Relaxed surfaces of CuAg (P4/mmm)

Miller indices refer to the conventional cell with roughly a = 2.9 Å, c = 3.6 Å. A slab's termination, or an adsorbate's site, needn't be the most stable one. Unless it was free, the lattice is the bulk crystal's, which may come from another functional.

A (101) slab (4 Ag and 4 Cu atoms), relaxed in r2SCAN with the first 4 atoms held:
8
Lattice="2.7971 0 0 0 4.6238 0 0 0 21.0818" pbc="T T F"
Ag 1.399 0.548 5.901
Cu 0 2.809 6.059
Cu 0 1.24 8.177
Ag 1.399 3.552 8.177
Ag 1.399 1.806 10.369
Cu 0 4.135 10.432
Cu 0 2.568 12.502
Ag 1.399 0.212 12.683

A (101) slab with H2O added as an adsorbate (16 Ag, 16 Cu, 2 H and 1 O atoms), relaxed in r2SCAN with the first 16 atoms held:
35
Lattice="5.5942 4.6238 0 -5.5942 4.6238 0 0 0 21.0818" pbc="T T F"
Ag -4.196 5.171 5.901
Ag -1.399 5.171 5.901
Ag 1.399 5.171 5.901
Ag 4.196 5.171 5.901
Cu -2.797 2.809 6.059
Cu 0 2.809 6.059
Cu 2.797 2.809 6.059
Cu 0 7.433 6.059
Cu 0 1.24 8.177
Ag -4.196 3.552 8.177
Ag -1.399 3.552 8.177
Ag 1.399 3.552 8.177
Ag 4.196 3.552 8.177
Cu -2.797 5.864 8.177
Cu 0 5.864 8.177
Cu 2.797 5.864 8.177
Ag 1.401 1.803 10.348
Ag -1.401 6.426 10.346
Ag -1.406 1.818 10.39
Cu -2.796 4.122 10.437
Cu 0.006 4.138 10.407
Cu 2.798 4.138 10.419
Ag 1.407 6.443 10.389
Cu -0.005 8.762 10.408
Cu 2.798 2.541 12.496
Cu 0.024 2.553 12.493
Cu -0.027 7.176 12.491
Cu -2.793 2.541 12.592
Ag -4.206 4.834 12.652
Ag -1.387 4.835 12.652
Ag 1.393 4.799 12.664
Ag 4.202 4.799 12.667
O -2.83 2.49 14.845
H 1.929 7.564 15.03
H -2.142 3.13 15.071

A (101) slab with H2O added as an adsorbate (16 Ag, 16 Cu, 2 H and 1 O atoms), relaxed in r2SCAN with the first 16 atoms held:
35
Lattice="5.5942 4.6238 0 -5.5942 4.6238 0 0 0 21.0818" pbc="T T F"
Ag -4.196 5.171 5.901
Ag -1.399 5.171 5.901
Ag 1.399 5.171 5.901
Ag 4.196 5.171 5.901
Cu -2.797 2.809 6.059
Cu 0 2.809 6.059
Cu 2.797 2.809 6.059
Cu 0 7.433 6.059
Cu 0 1.24 8.177
Ag -4.196 3.552 8.177
Ag -1.399 3.552 8.177
Ag 1.399 3.552 8.177
Ag 4.196 3.552 8.177
Cu -2.797 5.864 8.177
Cu 0 5.864 8.177
Cu 2.797 5.864 8.177
Ag -1.399 1.804 10.351
Ag 1.399 1.806 10.377
Cu -2.813 4.141 10.44
Cu 0.006 4.141 10.408
Cu 2.791 4.141 10.408
Ag -1.398 6.428 10.351
Ag 1.399 6.434 10.368
Cu 0.016 8.765 10.44
Cu -2.782 2.563 12.493
Cu -0.03 2.585 12.475
Cu 2.827 2.585 12.475
Cu -0.015 7.186 12.493
Ag -4.196 4.838 12.726
Ag -1.391 4.845 12.67
Ag 1.399 4.829 12.68
Ag 4.189 4.845 12.67
H 0.637 1.433 15.244
O -4.196 5.464 15.243
H -3.435 6.057 15.244

A (101) slab with NH3 added as an adsorbate (16 Ag, 16 Cu, 3 H and 1 N atoms), relaxed in r2SCAN with the first 16 atoms held:
36
Lattice="5.5942 4.6238 0 -5.5942 4.6238 0 0 0 21.0818" pbc="T T F"
Ag -4.196 5.171 5.901
Ag -1.399 5.171 5.901
Ag 1.399 5.171 5.901
Ag 4.196 5.171 5.901
Cu -2.797 2.809 6.059
Cu 0 2.809 6.059
Cu 2.797 2.809 6.059
Cu 0 7.433 6.059
Cu 0 1.24 8.177
Ag -4.196 3.552 8.177
Ag -1.399 3.552 8.177
Ag 1.399 3.552 8.177
Ag 4.196 3.552 8.177
Cu -2.797 5.864 8.177
Cu 0 5.864 8.177
Cu 2.797 5.864 8.177
Ag -1.395 1.803 10.341
Ag 1.396 1.804 10.345
Cu -2.794 4.139 10.398
Cu 0.001 4.142 10.406
Cu 2.792 4.139 10.4
Ag -1.385 6.452 10.402
Ag 1.386 6.452 10.403
Cu 0.001 8.74 10.448
Cu -2.759 2.538 12.493
Cu -0.001 2.525 12.504
Cu 2.764 2.537 12.497
Ag -4.179 4.826 12.639
Ag -1.405 4.772 12.64
Ag 1.404 4.773 12.645
Ag 4.179 4.829 12.638
Cu -0.005 7.153 12.672
N 0.034 7.103 14.769
H -0.434 6.282 15.138
H 0.995 7.095 15.095
H -0.423 7.926 15.149

A (101) slab with NH3 added as an adsorbate (16 Ag, 16 Cu, 3 H and 1 N atoms), relaxed in r2SCAN with the first 16 atoms held:
36
Lattice="5.5942 4.6238 0 -5.5942 4.6238 0 0 0 21.0818" pbc="T T F"
Ag -4.196 5.171 5.901
Ag -1.399 5.171 5.901
Ag 1.399 5.171 5.901
Ag 4.196 5.171 5.901
Cu -2.797 2.809 6.059
Cu 0 2.809 6.059
Cu 2.797 2.809 6.059
Cu 0 7.433 6.059
Cu 0 1.24 8.177
Ag -4.196 3.552 8.177
Ag -1.399 3.552 8.177
Ag 1.399 3.552 8.177
Ag 4.196 3.552 8.177
Cu -2.797 5.864 8.177
Cu 0 5.864 8.177
Cu 2.797 5.864 8.177
Ag -1.397 1.804 10.346
Ag -1.401 6.428 10.346
Ag 1.398 1.807 10.392
Cu -2.824 4.145 10.449
Cu 0.008 4.142 10.405
Cu 2.788 4.142 10.405
Ag 1.398 6.435 10.368
Cu 0.026 8.768 10.447
Cu -2.777 2.56 12.487
Cu -0.042 2.592 12.479
Cu 2.837 2.592 12.48
Cu -0.021 7.184 12.486
Ag 1.398 4.833 12.686
Ag 4.182 4.849 12.66
Ag -1.387 4.85 12.664
Ag -4.196 4.847 12.751
N -4.225 5.017 15.15
H 1.407 1.368 15.421
H -5.074 4.611 15.522
H -3.432 4.538 15.557

A (101) slab (16 Ag and 16 Cu atoms), relaxed in r2SCAN with the first 16 atoms held:
32
Lattice="5.5942 4.6238 0 -5.5942 4.6238 0 0 0 21.0818" pbc="T T F"
Ag -4.196 5.171 5.901
Ag -1.399 5.171 5.901
Ag 1.399 5.171 5.901
Ag 4.196 5.171 5.901
Cu -2.797 2.809 6.059
Cu 0 2.809 6.059
Cu 2.797 2.809 6.059
Cu 0 7.433 6.059
Cu 0 1.24 8.177
Ag -4.196 3.552 8.177
Ag -1.399 3.552 8.177
Ag 1.399 3.552 8.177
Ag 4.196 3.552 8.177
Cu -2.797 5.864 8.177
Cu 0 5.864 8.177
Cu 2.797 5.864 8.177
Ag -1.398 1.807 10.362
Ag 1.399 1.808 10.363
Cu -2.795 4.14 10.419
Cu 0.001 4.141 10.42
Cu 2.796 4.14 10.419
Ag -1.398 6.433 10.366
Ag 1.399 6.434 10.366
Cu 0.001 8.763 10.421
Cu -2.793 2.569 12.49
Cu 0.001 2.568 12.489
Cu 2.796 2.569 12.489
Cu 0.001 7.193 12.49
Ag -4.195 4.834 12.677
Ag -1.397 4.836 12.679
Ag 1.399 4.835 12.679
Ag 4.197 4.834 12.676
